Relaxed structures: P63/mmc InGaO3(0001) on Pbam Bi2Al4O9(100)

10 cells of InGaO3(0001) on 2 of Bi2Al4O9(100), with [01-10] along [001]; the film is strained by −1.3% and −2.4% in the plane and +1.8% along its normal. The learned potential PET-MAD placed the film on the substrate, for up to three pairs of terminations. DFT then relaxed up to 6 Å on each side of the interface, with the rest of the substrate held and the rest of the film rigid, and the same atoms of each slab alone.

The interface (40 Al, 20 Bi, 30 Ga, 30 In and 180 O atoms), relaxed in r2SCAN+rVV10:
300
Lattice="5.6766 0 0 0 16.2032 0 0 0 53.76" pbc="T T F"
Bi 0.001 1.065 6.861
Bi 0.001 9.166 6.861
O 0.001 7.503 8.074
O 0.001 15.604 8.074
O 1.371 1.789 8.184
O 4.304 1.779 8.189
O 1.371 9.891 8.184
O 4.304 9.881 8.189
O 2.837 7.452 8.275
O 2.837 15.554 8.275
Al 2.838 2.262 8.957
Al 2.838 10.364 8.957
Al 1.436 7.83 9.239
Al 4.241 7.832 9.235
Al 1.436 15.932 9.239
Al 4.241 15.933 9.235
O 2.837 3.84 9.579
O 2.837 11.942 9.579
O 5.676 0.478 10.311
O 2.834 0.953 10.279
O 5.676 8.58 10.311
O 2.834 9.054 10.279
O 1.448 6.399 10.38
O 4.227 6.402 10.381
O 1.448 14.501 10.38
O 4.227 14.503 10.381
Al 2.839 5.299 10.504
Al 2.839 13.4 10.504
Bi 0 2.693 10.63
Bi 0 10.794 10.63
Bi 5.676 6.749 11.905
Bi 5.676 14.851 11.905
Al 2.837 1.318 12.049
Al 2.837 9.42 12.049
O 0 4.592 12.092
O 0 12.694 12.092
O 1.407 2.356 12.228
O 4.268 2.356 12.226
O 2.838 4.758 12.173
O 1.407 10.458 12.228
O 4.268 10.458 12.226
O 2.838 12.86 12.173
O 2.838 0 13.193
Al 1.477 4.051 13.193
Al 4.199 4.051 13.193
O 2.838 8.102 13.193
Al 1.477 12.152 13.193
Al 4.199 12.152 13.193
O 1.421 5.721 14.167
O 4.256 5.721 14.167
O 1.421 13.822 14.167
O 4.256 13.822 14.167
O 2.838 3.345 14.251
O 0 3.496 14.295
Al 2.838 6.788 14.338
O 2.838 11.447 14.251
O 0 11.598 14.295
Al 2.838 14.89 14.338
Bi 0 1.337 14.478
Bi 0 9.439 14.478
Bi 0 5.388 15.757
Bi 0 13.49 15.757
Al 2.838 2.737 15.896
O 0 7.547 15.939
Al 2.838 10.839 15.896
O 0 15.649 15.939
O 2.838 7.396 15.983
O 2.838 15.497 15.983
O 1.421 1.67 16.067
O 4.256 1.67 16.067
O 1.421 9.771 16.067
O 4.256 9.771 16.067
Al 1.477 0 17.041
Al 4.199 0 17.041
O 2.838 4.051 17.041
Al 1.477 8.102 17.041
Al 4.199 8.102 17.041
O 2.838 12.152 17.041
O 1.421 6.432 18.015
O 4.256 6.432 18.015
O 1.421 14.533 18.015
O 4.256 14.533 18.015
O 0 0.554 18.143
O 2.838 0.706 18.099
O 0 8.656 18.143
O 2.838 8.807 18.099
Al 2.838 5.364 18.186
Al 2.838 13.466 18.186
Bi 0 2.713 18.326
Bi 0 10.815 18.326
Bi 0 6.764 19.604
Bi 0 14.866 19.604
Al 2.838 1.313 19.744
Al 2.838 9.415 19.744
O 0 4.605 19.787
O 2.838 4.757 19.831
O 0 12.707 19.787
O 2.838 12.858 19.831
O 1.421 2.381 19.915
O 4.256 2.381 19.915
O 1.421 10.482 19.915
O 4.256 10.482 19.915
O 2.838 0 20.889
Al 1.477 4.051 20.889
Al 4.199 4.051 20.889
O 2.838 8.102 20.889
Al 1.477 12.152 20.889
Al 4.199 12.152 20.889
O 1.376 5.727 21.832
O 4.253 5.748 21.925
O 2.832 11.446 21.901
O 5.661 11.556 21.936
O 1.434 13.828 21.863
O 4.263 13.826 21.89
O 2.838 3.347 21.984
O 5.673 3.541 22.04
Al 2.792 6.768 22
Bi 0.049 9.458 21.99
Al 2.844 14.907 22.073
Bi 0.065 1.33 22.377
Bi 0.031 5.316 23.448
O 4.193 9.596 23.42
Al 2.903 10.809 23.524
Bi 0.006 13.433 23.491
O 1.37 9.888 23.621
Al 2.882 2.739 23.662
O 2.623 7.314 23.676
O 2.875 15.57 23.718
O 0.085 15.669 23.686
O 0.004 7.583 23.825
O 1.483 1.676 23.945
O 4.283 1.665 23.924
Al 4.058 8.1 24.448
O 2.896 4.191 24.647
Al 1.419 8.408 24.604
O 3.201 12.047 24.654
Al 1.502 16.14 24.84
Al 4.29 16.183 24.832
O 4.42 14.383 25.401
O 2.932 9.007 25.497
O 4.153 6.641 25.647
O 1.505 14.163 25.593
Al 3.045 13.312 25.782
Al 2.942 5.323 25.893
O 0.079 0.245 26.102
O 2.853 0.253 26.093
O 0.529 8.752 26.268
O 1.407 6.019 26.606
Ga 2.163 9.46 27.082
Bi 0.023 14.543 27.101
Bi 5.176 7.255 27.395
O 3.537 2.448 27.522
O 2.074 11.16 27.514
O 3.678 13.331 27.462
O 3.565 5.162 27.624
Ga 2.774 0.885 27.765
O 3.018 8.113 28.07
Ga 2.3 6.425 28.184
Ga 3.18 12.05 28.614
Ga 3.828 3.681 28.744
O 2.253 0.299 29.49
O 4.626 11.565 29.84
O 4.951 1.884 29.925
O 4.856 4.822 29.922
O 4.999 8.188 29.936
O 2.15 13.009 29.94
O 4.947 14.774 29.861
O 2.316 3.473 29.968
O 2.022 6.457 29.977
O 2.085 10.003 30.057
In 0.211 0.171 30.847
In 3.042 8.316 30.818
In 0.177 9.892 30.896
In 0.17 13.129 30.872
In 3.077 14.725 30.871
In 3.115 1.745 31.049
In 0.297 3.362 31.02
In 0.177 6.66 31.103
In 3.066 5.005 31.287
In 2.985 11.468 31.368
O 1.215 1.716 32.045
O 1.213 14.795 31.968
O 4.005 0.121 32.06
O 1.107 5.004 32.126
O 3.972 6.682 32.103
O 1.211 8.24 32.09
O 4.057 9.82 32.123
O 1.002 11.547 32.114
O 4.016 13.162 32.123
O 4.058 3.361 32.172
O 0.202 0.154 34.066
Ga 3.995 0.154 34.068
Ga 1.157 1.774 34.068
O 3.041 1.774 34.066
O 0.202 3.395 34.066
Ga 3.995 3.395 34.068
Ga 1.157 5.015 34.068
O 3.041 5.015 34.066
O 0.202 6.635 34.066
Ga 3.995 6.635 34.068
Ga 1.157 8.256 34.068
O 3.041 8.256 34.066
O 0.202 9.876 34.066
Ga 3.995 9.876 34.068
Ga 1.157 11.496 34.068
O 3.041 11.496 34.066
O 0.202 13.117 34.066
Ga 3.995 13.117 34.068
Ga 1.157 14.737 34.068
O 3.041 14.737 34.066
O 4.002 0.155 36.042
O 1.163 1.776 36.042
O 4.002 3.396 36.042
O 1.163 5.016 36.042
O 4.002 6.636 36.042
O 1.163 8.257 36.042
O 4.002 9.877 36.042
O 1.163 11.498 36.042
O 4.002 13.118 36.042
O 1.163 14.738 36.042
In 0.214 0.155 37.129
In 3.053 1.775 37.129
In 0.214 3.396 37.129
In 3.053 5.016 37.129
In 0.214 6.636 37.129
In 3.053 8.256 37.129
In 0.214 9.877 37.129
In 3.053 11.497 37.129
In 0.214 13.117 37.129
In 3.053 14.738 37.129
O 2.103 0.154 38.215
O 4.941 1.774 38.215
O 2.103 3.395 38.215
O 4.941 5.015 38.215
O 2.103 6.635 38.215
O 4.941 8.256 38.215
O 2.103 9.876 38.215
O 4.941 11.496 38.215
O 2.103 13.117 38.215
O 4.941 14.737 38.215
O 0.225 0.155 40.188
Ga 2.109 0.156 40.189
O 3.064 1.776 40.188
Ga 4.947 1.776 40.189
O 0.225 3.396 40.188
Ga 2.109 3.396 40.189
O 3.064 5.016 40.188
Ga 4.947 5.017 40.189
O 0.225 6.636 40.188
Ga 2.109 6.637 40.189
O 3.064 8.257 40.188
Ga 4.947 8.257 40.189
O 0.225 9.877 40.188
Ga 2.109 9.878 40.189
O 3.064 11.497 40.188
Ga 4.947 11.498 40.189
O 0.225 13.118 40.188
Ga 2.109 13.118 40.189
O 3.064 14.738 40.188
Ga 4.947 14.739 40.189
O 4.936 1.775 42.118
O 4.936 5.015 42.118
O 4.936 8.256 42.118
O 4.936 11.496 42.118
O 4.936 14.737 42.118
O 2.1 0.154 42.205
O 2.1 3.394 42.205
O 2.1 6.635 42.205
O 2.1 9.876 42.205
O 2.1 13.116 42.205
In 0.183 0.154 43.148
In 0.183 3.395 43.148
In 0.183 6.635 43.148
In 0.183 9.876 43.148
In 0.183 13.117 43.148
In 3.094 1.775 43.338
In 3.094 5.015 43.338
In 3.094 8.256 43.338
In 3.094 11.497 43.338
In 3.094 14.737 43.338
O 4.067 0.155 44.315
O 4.067 3.396 44.315
O 4.067 6.636 44.315
O 4.067 9.877 44.315
O 4.067 13.118 44.315
O 1.1 1.776 44.377
O 1.1 5.017 44.377
O 1.1 8.257 44.377
O 1.1 11.498 44.377
O 1.1 14.739 44.377
Ga 0.586 1.778 46.129
Ga 0.586 5.019 46.129
Ga 0.586 8.26 46.129
Ga 0.586 11.5 46.129
Ga 0.586 14.741 46.129
O 0.497 0.158 46.874
O 0.497 3.399 46.874
O 0.497 6.639 46.874
O 0.497 9.88 46.874
O 0.497 13.121 46.874

The strained slab of P63/mmc InGaO3(0001) alone (30 Ga, 30 In and 90 O atoms), relaxed in r2SCAN+rVV10:
150
Lattice="5.6766 0 0 0 16.2032 0 0 0 33.6" pbc="T T F"
O 2.808 1.836 7.077
O 2.808 5.077 7.077
O 2.808 8.318 7.077
O 2.808 11.558 7.077
O 2.808 14.799 7.077
Ga 2.732 0.216 7.819
Ga 2.732 3.457 7.819
Ga 2.732 6.697 7.819
Ga 2.732 9.938 7.819
Ga 2.732 13.179 7.819
O 2.158 0.217 9.552
O 4.864 1.837 9.605
O 2.158 3.457 9.552
O 4.864 5.078 9.605
O 2.158 6.698 9.552
O 4.864 8.318 9.605
O 2.158 9.938 9.552
O 4.864 11.559 9.605
O 2.158 13.179 9.552
O 4.864 14.8 9.605
In 0.166 0.217 10.588
In 0.166 3.457 10.588
In 0.166 6.698 10.588
In 0.166 9.939 10.588
In 0.166 13.18 10.588
In 3.074 1.837 10.787
In 3.074 5.078 10.787
In 3.074 8.318 10.787
In 3.074 11.559 10.787
In 3.074 14.8 10.787
O 1.156 1.837 11.727
O 1.156 5.078 11.727
O 1.155 8.319 11.727
O 1.156 11.559 11.727
O 1.156 14.8 11.727
O 4.003 0.217 11.813
O 4.003 3.457 11.813
O 4.003 6.698 11.813
O 4.003 9.939 11.813
O 4.003 13.179 11.813
O 0.201 0.217 13.742
Ga 3.994 0.217 13.744
Ga 1.156 1.837 13.744
O 3.04 1.837 13.742
O 0.201 3.457 13.742
Ga 3.994 3.457 13.744
Ga 1.156 5.077 13.744
O 3.04 5.078 13.742
O 0.201 6.698 13.742
Ga 3.994 6.698 13.744
Ga 1.156 8.318 13.744
O 3.04 8.318 13.742
O 0.201 9.938 13.742
Ga 3.994 9.938 13.744
Ga 1.156 11.559 13.744
O 3.04 11.559 13.742
O 0.201 13.179 13.742
Ga 3.994 13.179 13.744
Ga 1.156 14.799 13.744
O 3.04 14.8 13.742
O 4.001 0.218 15.718
O 1.163 1.838 15.718
O 4.001 3.458 15.718
O 1.163 5.079 15.718
O 4.001 6.699 15.718
O 1.163 8.319 15.718
O 4.001 9.94 15.718
O 1.163 11.56 15.718
O 4.001 13.18 15.718
O 1.163 14.801 15.718
In 0.214 0.217 16.805
In 3.052 1.838 16.805
In 0.214 3.458 16.805
In 3.052 5.078 16.805
In 0.214 6.699 16.805
In 3.052 8.319 16.805
In 0.214 9.939 16.805
In 3.052 11.56 16.805
In 0.214 13.18 16.805
In 3.052 14.8 16.805
O 2.102 0.217 17.891
O 4.941 1.837 17.891
O 2.102 3.457 17.891
O 4.941 5.077 17.891
O 2.102 6.698 17.891
O 4.941 8.318 17.891
O 2.102 9.938 17.891
O 4.941 11.559 17.891
O 2.102 13.179 17.891
O 4.941 14.8 17.891
O 0.225 0.218 19.864
Ga 2.108 0.218 19.865
O 3.063 1.838 19.864
Ga 4.946 1.838 19.865
O 0.225 3.458 19.864
Ga 2.108 3.459 19.865
O 3.063 5.079 19.864
Ga 4.946 5.079 19.865
O 0.225 6.699 19.864
Ga 2.108 6.699 19.865
O 3.063 8.319 19.864
Ga 4.946 8.32 19.865
O 0.225 9.94 19.864
Ga 2.108 9.94 19.865
O 3.063 11.56 19.864
Ga 4.946 11.56 19.865
O 0.225 13.18 19.864
Ga 2.108 13.181 19.865
O 3.063 14.801 19.864
Ga 4.946 14.801 19.865
O 4.935 1.837 21.794
O 4.935 5.078 21.794
O 4.935 8.318 21.794
O 4.935 11.559 21.794
O 4.935 14.8 21.794
O 2.099 0.216 21.881
O 2.099 3.457 21.881
O 2.099 6.697 21.881
O 2.099 9.938 21.881
O 2.099 13.179 21.881
In 0.182 0.217 22.824
In 0.182 3.457 22.824
In 0.182 6.698 22.824
In 0.182 9.939 22.824
In 0.182 13.179 22.824
In 3.093 1.837 23.014
In 3.093 5.078 23.014
In 3.093 8.318 23.014
In 3.093 11.559 23.014
In 3.093 14.8 23.014
O 4.066 0.217 23.991
O 4.066 3.458 23.991
O 4.066 6.699 23.991
O 4.066 9.939 23.991
O 4.066 13.18 23.991
O 1.099 1.839 24.053
O 1.099 5.079 24.053
O 1.099 8.32 24.053
O 1.099 11.561 24.053
O 1.099 14.801 24.053
Ga 0.585 1.841 25.805
Ga 0.585 5.081 25.805
Ga 0.585 8.322 25.805
Ga 0.585 11.563 25.805
Ga 0.585 14.803 25.805
O 0.496 0.221 26.55
O 0.496 3.461 26.55
O 0.496 6.702 26.55
O 0.496 9.943 26.55
O 0.496 13.183 26.55
